Relaxed structures: Fm-3m CaF2(110) on I-42m Cu2CdSnS4(001)

3 cells of CaF2(110) on 2 of Cu2CdSnS4(001), with [001] along [100]; the film is strained by +2.4% and −3.4% in the plane and +1.1% along its normal. The learned potential PET-MAD placed the film on the substrate, for up to three pairs of terminations. DFT then relaxed up to 6 Å on each side of the interface, with the rest of the substrate held and the rest of the film rigid, and the same atoms of each slab alone.

The interface (30 Ca, 10 Cd, 20 Cu, 60 F, 40 S and 10 Sn atoms), relaxed in r2SCAN+rVV10:
170
Lattice="5.559 0 0 0 11.1179 0 0 0 60.48" pbc="T T F"
S 4.006 1.345 7.837
Cu 0.001 2.786 7.757
S 1.565 4.215 7.836
S 4.006 6.905 7.837
Cu 0.001 8.345 7.757
S 1.565 9.774 7.836
Cd 0.002 -0.001 9.342
Cd 0.002 5.559 9.342
Sn 2.784 2.78 9.371
Sn 2.784 8.339 9.371
S 1.438 1.434 10.899
S 4.131 4.121 10.898
S 1.438 6.993 10.899
S 4.131 9.68 10.898
Cu 0.003 2.775 12.073
Cu 2.784 5.553 12.07
Cu 0.003 8.334 12.073
Cu 2.784 11.112 12.07
S 4.217 1.342 13.27
S 1.342 4.217 13.27
S 4.217 6.901 13.27
S 1.342 9.776 13.27
Sn 0 0 14.79
Cd 2.78 2.78 14.79
Sn 0 5.559 14.79
Cd 2.78 8.338 14.79
S 1.342 1.342 16.31
S 4.217 4.217 16.31
S 1.342 6.901 16.31
S 4.217 9.776 16.31
Cu 2.78 0 17.504
Cu 0 2.78 17.504
Cu 2.78 5.559 17.504
Cu 0 8.338 17.504
S 4.122 1.437 18.698
S 1.437 4.122 18.698
S 4.122 6.996 18.698
S 1.437 9.681 18.698
Cd 0 0 20.218
Sn 2.78 2.78 20.218
Cd 0 5.559 20.218
Sn 2.78 8.338 20.218
S 1.437 1.437 21.738
S 4.122 4.122 21.738
S 1.437 6.996 21.738
S 4.122 9.681 21.738
Cu 2.78 0 22.932
Cu 0 2.78 22.932
Cu 2.78 5.559 22.932
Cu 0 8.338 22.932
S 4.217 1.342 24.127
S 1.342 4.217 24.127
S 4.217 6.901 24.127
S 1.342 9.776 24.127
Sn 0 0 25.647
Cd 2.78 2.78 25.647
Sn 0 5.559 25.647
Cd 2.78 8.338 25.647
S 1.342 1.342 27.166
S 4.217 4.217 27.166
S 1.342 6.901 27.166
S 4.217 9.776 27.166
Cu 2.779 5.557 28.34
Cu 5.524 2.743 28.353
Cu 0.031 8.369 28.354
Cu 2.777 11.114 28.385
S 1.446 4.091 29.487
S 4.105 7.027 29.49
S 4.145 1.408 29.605
S 1.406 9.709 29.607
Cd 5.551 5.553 30.942
Sn 2.8 2.823 31.055
Sn 2.748 8.292 31.06
Cd 5.549 11.113 31.215
S 4.048 4.286 32.538
S 1.484 6.832 32.538
S 1.537 1.462 32.617
S 4.004 9.655 32.626
Cu 0.178 3.094 33.167
Cu 5.354 8.017 33.191
F 1.263 3.732 34.985
F 4.211 7.398 34.989
F 4.087 0.063 35.3
Ca 2.734 5.567 35.252
F 1.383 11.071 35.297
Ca 2.692 1.819 35.37
F 3.98 3.669 35.405
F 1.482 7.47 35.396
Ca 2.78 9.315 35.365
Ca 5.513 0.007 37.122
Ca 5.458 3.721 37.138
F 1.367 5.486 37.13
F 4.095 5.649 37.135
Ca 0.005 7.413 37.137
F 1.323 1.919 37.159
F 4.141 9.215 37.159
F 1.381 9.294 37.247
F 4.085 1.838 37.251
F 1.324 0.034 39.108
Ca 2.724 1.864 39.13
F 1.31 3.717 39.113
F 4.133 3.741 39.09
Ca 2.73 5.567 39.106
F 1.327 7.393 39.089
F 4.149 7.418 39.113
Ca 2.736 9.27 39.129
F 4.137 11.1 39.108
Ca 5.508 0.008 41.041
F 1.359 1.861 41.041
F 4.097 1.86 41.041
Ca 5.508 3.714 41.041
F 1.359 5.566 41.041
F 4.097 5.566 41.041
Ca 5.508 7.42 41.041
F 1.359 9.273 41.041
F 4.097 9.272 41.041
F 1.318 0.007 42.981
F 4.138 0.007 42.98
Ca 2.728 1.861 42.981
F 1.318 3.713 42.981
F 4.138 3.713 42.98
Ca 2.728 5.567 42.981
F 1.318 7.419 42.981
F 4.138 7.42 42.98
Ca 2.728 9.273 42.981
Ca 5.508 0.008 44.921
F 1.359 1.861 44.92
F 4.097 1.86 44.921
Ca 5.508 3.714 44.921
F 1.359 5.566 44.92
F 4.097 5.566 44.921
Ca 5.508 7.42 44.921
F 1.359 9.273 44.92
F 4.097 9.272 44.921
F 1.318 0.007 46.86
F 4.138 0.007 46.86
Ca 2.728 1.861 46.861
F 1.318 3.713 46.86
F 4.138 3.713 46.86
Ca 2.728 5.567 46.861
F 1.318 7.419 46.86
F 4.138 7.42 46.86
Ca 2.728 9.273 46.861
Ca 5.508 0.007 48.774
F 1.36 1.859 48.809
F 4.098 1.859 48.809
Ca 5.508 3.713 48.774
F 1.36 5.565 48.809
F 4.098 5.565 48.809
Ca 5.508 7.419 48.774
F 1.36 9.271 48.809
F 4.098 9.271 48.809
F 1.326 0.006 50.715
F 4.127 0.005 50.716
F 1.326 3.712 50.715
F 4.127 3.711 50.716
F 1.326 7.418 50.715
F 4.127 7.417 50.716
Ca 2.727 1.859 50.833
Ca 2.727 5.565 50.833
Ca 2.727 9.271 50.833
Ca 5.507 0.005 52.497
Ca 5.507 3.711 52.497
Ca 5.507 7.417 52.497
F 1.273 1.859 52.702
F 4.183 1.857 52.707
F 1.273 5.565 52.702
F 4.183 5.563 52.707
F 1.273 9.271 52.702
F 4.183 9.269 52.707

The strained slab of Fm-3m CaF2(110) alone (30 Ca and 60 F atoms), relaxed in r2SCAN+rVV10:
90
Lattice="5.559 0 0 0 11.1179 0 0 0 30.72" pbc="T T F"
F 1.392 0.006 6.627
F 4.048 0.006 6.628
F 1.392 3.712 6.627
F 4.048 3.712 6.628
F 1.392 7.418 6.627
F 4.048 7.418 6.628
Ca 2.72 1.859 6.814
Ca 2.72 5.565 6.814
Ca 2.72 9.271 6.814
Ca 5.5 0.006 8.493
Ca 5.5 3.712 8.493
Ca 5.5 7.418 8.493
F 1.341 1.859 8.603
F 4.099 1.859 8.603
F 1.341 5.565 8.603
F 4.099 5.566 8.603
F 1.341 9.271 8.603
F 4.099 9.271 8.603
F 1.31 0.007 10.507
F 4.13 0.007 10.507
Ca 2.72 1.86 10.543
F 1.31 3.713 10.507
F 4.13 3.713 10.507
Ca 2.72 5.566 10.543
F 1.31 7.419 10.507
F 4.13 7.419 10.507
Ca 2.72 9.272 10.543
Ca 5.499 0.009 12.45
F 1.35 1.861 12.449
F 4.089 1.861 12.449
Ca 5.499 3.715 12.45
F 1.35 5.567 12.449
F 4.089 5.567 12.449
Ca 5.499 7.421 12.45
F 1.35 9.273 12.449
F 4.089 9.273 12.449
F 1.309 0.008 14.389
F 4.13 0.008 14.389
Ca 2.72 1.862 14.389
F 1.309 3.714 14.389
F 4.13 3.714 14.389
Ca 2.72 5.567 14.389
F 1.309 7.42 14.389
F 4.13 7.42 14.389
Ca 2.72 9.274 14.389
Ca 5.499 0.009 16.329
F 1.35 1.861 16.329
F 4.089 1.861 16.329
Ca 5.499 3.715 16.329
F 1.35 5.567 16.329
F 4.089 5.567 16.329
Ca 5.499 7.421 16.329
F 1.35 9.273 16.329
F 4.089 9.273 16.329
F 1.309 0.008 18.269
F 4.13 0.008 18.269
Ca 2.72 1.862 18.269
F 1.309 3.714 18.269
F 4.13 3.714 18.269
Ca 2.72 5.567 18.269
F 1.309 7.42 18.269
F 4.13 7.42 18.269
Ca 2.72 9.274 18.269
Ca 5.5 0.007 20.183
F 1.352 1.86 20.217
F 4.089 1.86 20.218
Ca 5.5 3.713 20.183
F 1.352 5.566 20.217
F 4.089 5.566 20.218
Ca 5.5 7.419 20.183
F 1.352 9.272 20.217
F 4.089 9.272 20.218
F 1.317 0.006 22.123
F 4.119 0.006 22.124
F 1.317 3.712 22.123
F 4.119 3.712 22.124
F 1.317 7.419 22.123
F 4.119 7.418 22.124
Ca 2.719 1.859 22.241
Ca 2.719 5.566 22.241
Ca 2.719 9.271 22.241
Ca 5.499 0.006 23.906
Ca 5.499 3.712 23.906
Ca 5.499 7.418 23.906
F 1.264 1.859 24.11
F 4.174 1.858 24.115
F 1.264 5.565 24.11
F 4.174 5.564 24.115
F 1.264 9.271 24.11
F 4.174 9.27 24.115
